Relaxed point defects in Sr4AlTi3O12 (Im-3m)

Each is one defect in a periodic cell, named by the atoms that it adds and removes. Nearby atoms may have rearranged, and its site needn't be the most stable one. Unless it was free, the lattice is the bulk crystal's, which may come from another functional.

One O vacancy (Al4O47Sr16Ti12, net moment 1 μB), relaxed in r2SCAN:
79
Lattice="-7.7644 -7.7644 0 -7.7644 0 7.7644 15.5287 15.5287 -15.5287" pbc="T T T"
Sr 13.56 13.572 -13.572
Sr 9.723 9.77 -13.523
O 7.754 9.699 -11.661
O 3.886 5.812 -11.641
O 5.819 7.764 -11.648
O 9.714 11.647 -11.647
Sr 5.823 9.761 -9.761
Sr 9.723 13.523 -9.77
O 3.886 3.888 -9.717
O 7.756 7.764 -9.694
O 7.754 11.661 -9.699
O 3.755 7.764 -9.646
Ti 0.016 3.811 -7.764
O 1.932 3.856 -7.764
O 0.118 5.935 -7.764
O 3.755 5.882 -7.764
Ti 4.126 7.764 -7.764
O 5.895 7.764 -7.764
O 3.755 9.646 -7.764
O 7.756 9.694 -7.764
O 5.819 11.648 -7.764
O 0.118 7.764 -5.935
O 3.755 7.764 -5.882
O -0.008 0 -5.835
Sr -1.941 1.997 -5.768
O -0.011 3.896 -5.829
O 3.886 3.888 -5.812
Sr 1.959 5.759 -5.759
O 3.886 11.641 -5.812
Ti -3.889 0 -3.873
O -1.945 0 -3.881
O -0.011 1.935 -3.868
Al -3.88 3.882 -3.882
O -1.955 3.882 -3.882
Ti -0.003 3.882 -3.882
O 1.95 3.882 -3.882
O -0.011 5.829 -3.896
O 3.886 5.812 -3.888
O 1.932 7.764 -3.856
O 3.886 9.717 -3.888
Ti 0.016 7.764 -3.811
Sr -1.969 -1.957 -1.957
Sr -1.969 1.957 -1.957
Sr 1.959 2.006 -2.006
Sr -1.941 5.768 -1.997
Sr -5.801 -1.946 -1.946
O -3.904 0 -1.95
Sr -5.801 1.946 -1.946
O -0.011 3.868 -1.935
O -7.646 -5.935 0
O -5.833 -3.856 0
Ti -3.889 -3.873 0
Ti -7.748 -3.811 0
O -3.904 -1.95 0
Al -7.711 0 0
O -5.849 0 0
Ti -3.933 0 0
O -2.002 0 0
Al -0.225 0 0
O -3.904 1.95 0
Ti -3.889 3.873 0
O -1.945 3.881 0
O -0.008 5.835 0
O -7.775 -3.896 1.935
Sr -5.801 -1.946 1.946
O -3.904 0 1.95
Sr -5.801 1.946 1.946
Sr -9.706 -1.997 1.997
Sr -1.969 1.957 1.957
Ti -7.748 0 3.811
O -11.642 -5.812 3.888
Al -11.645 -3.882 3.882
O -9.719 -3.882 3.882
Ti -7.767 -3.882 3.882
O -7.775 -1.935 3.896
O -5.833 0 3.856
Ti -3.889 0 3.873
O -11.642 -3.888 5.812
O -7.646 0 5.935
